Relaxed structures: In0.25Al0.1875Ga0.5625As/In0.5625Al0.4375As0.75P0.25 on GaAs(001)

Each layer is strained to the substrate's lattice, and an alloy is one quasirandom cell.

Bulk In0.5625Al0.4375As0.75P0.25, strained in its (001) plane (7 Al, 12 As, 9 In and 4 P atoms), relaxed in r2SCAN+rVV10:
32
Lattice="7.9917 0 0 0 7.9917 0 0 0 12.0805" pbc="T T T"
Al 4.053 0.007 0.742
Al 7.966 3.946 0.745
Al 4.014 4 0.698
In 7.925 0.071 0.791
As 2.01 3.982 2.069
As 2.119 0.002 2.186
As 5.969 3.886 2.166
P 5.852 0.104 2.276
Al 5.9 1.987 3.711
In 5.924 5.995 3.712
In 2.074 2.032 3.759
In 2.071 5.948 3.758
As 7.877 1.992 5.13
P 4.106 2.103 5.254
As 7.984 5.998 5.273
P 4.011 5.891 5.378
In 4.014 0.039 6.742
Al 4.02 3.956 6.728
In 7.983 0.048 6.836
In 7.974 3.947 6.833
As 2.136 3.896 8.292
As 5.856 3.9 8.315
As 2.032 0.092 8.413
As 5.967 0.087 8.433
Al 2.046 2.028 9.859
Al 5.952 2.031 9.858
In 2.081 5.961 9.905
In 5.923 5.954 9.887
As 7.988 2.107 11.219
As 4.005 1.995 11.345
As 7.978 5.908 11.433
P 4.023 6.007 11.54

A superlattice of the two layers (16 Al, 41 As, 12 Ga, 20 In and 7 P atoms), relaxed in r2SCAN:
96
Lattice="7.9917 0 0 0 7.9917 0 0 0 35.7229" pbc="T T T"
Ga 4.055 4.001 0.701
Ga 7.941 3.997 0.705
In 4.049 7.985 0.696
In 7.946 0.011 0.762
As 1.991 4.057 2.058
As 6.011 3.993 2.217
As 2.019 7.904 2.283
As 5.976 0.005 2.433
In 1.982 2.052 3.705
Al 6.012 2.051 3.732
Ga 1.984 5.921 3.665
Al 6.01 5.94 3.718
As 3.985 5.875 5.08
As 4.087 2.103 5.186
As 0.012 5.969 5.162
As 7.906 1.997 5.265
Ga 4.002 4.016 6.642
Ga 7.986 4.007 6.634
In 4.004 7.959 6.635
Ga 7.988 7.958 6.647
As 1.994 3.996 8.041
As 5.997 4.003 8.052
As 1.909 7.988 8.167
As 6.088 7.977 8.182
Ga 1.977 2.044 9.523
Al 6.014 2.042 9.522
Ga 1.976 5.945 9.519
Ga 6.013 5.941 9.516
As 3.995 2.083 10.915
As 4.004 5.915 10.891
As 7.98 5.886 10.941
As 7.99 2.11 10.963
Ga 4.002 4.017 12.412
Ga 7.984 4.014 12.483
In 4.012 7.98 12.453
In 7.972 7.98 12.458
As 5.965 4.001 13.903
As 2.022 4.088 13.859
As 1.997 7.887 14.048
As 5.991 0.01 14.117
Al 5.972 2.056 15.419
Al 5.977 5.948 15.412
In 2.018 2.041 15.457
Ga 2.017 5.942 15.475
As 7.959 5.89 16.84
As 7.876 2.104 16.908
As 4.034 5.984 16.91
As 4.112 2.005 16.98
Al 4.032 4.006 18.351
Al 7.942 4.008 18.381
Al 4.074 7.984 18.368
In 7.903 7.981 18.416
As 2.003 4.009 19.684
As 5.971 3.931 19.833
As 2.117 7.974 19.787
P 5.85 0.074 19.928
Al 5.904 1.99 21.331
In 2.062 2.031 21.351
In 2.075 5.954 21.397
In 5.916 6.004 21.403
As 7.88 1.996 22.754
P 4.094 2.107 22.864
As 0.004 6.003 22.925
P 3.993 5.895 23.038
In 4.007 0.055 24.376
Al 4.014 3.948 24.363
In 7.986 0.06 24.472
In 7.976 3.945 24.472
As 2.138 3.896 25.934
As 5.852 3.899 25.95
As 2.031 0.096 26.051
As 5.965 0.09 26.063
Al 2.048 2.026 27.493
Al 5.948 2.029 27.491
In 2.083 5.966 27.545
In 5.919 5.959 27.525
As 7.99 2.108 28.839
As 4.002 1.989 28.98
As 7.979 5.915 29.072
P 4.022 6.018 29.189
Al 7.973 3.939 30.445
Al 4.01 3.995 30.404
Al 4.049 0.019 30.484
In 7.934 0.086 30.506
As 5.972 3.863 31.85
As 2.01 3.965 31.777
As 2.109 0.018 31.935
P 5.87 0.129 32
Al 5.915 2.01 33.449
In 5.939 5.98 33.361
In 2.067 2.052 33.517
In 2.055 5.929 33.465
As 7.873 2.081 34.922
P 4.118 2.103 34.992
P 4.041 5.885 35.013
As 7.953 5.92 34.97
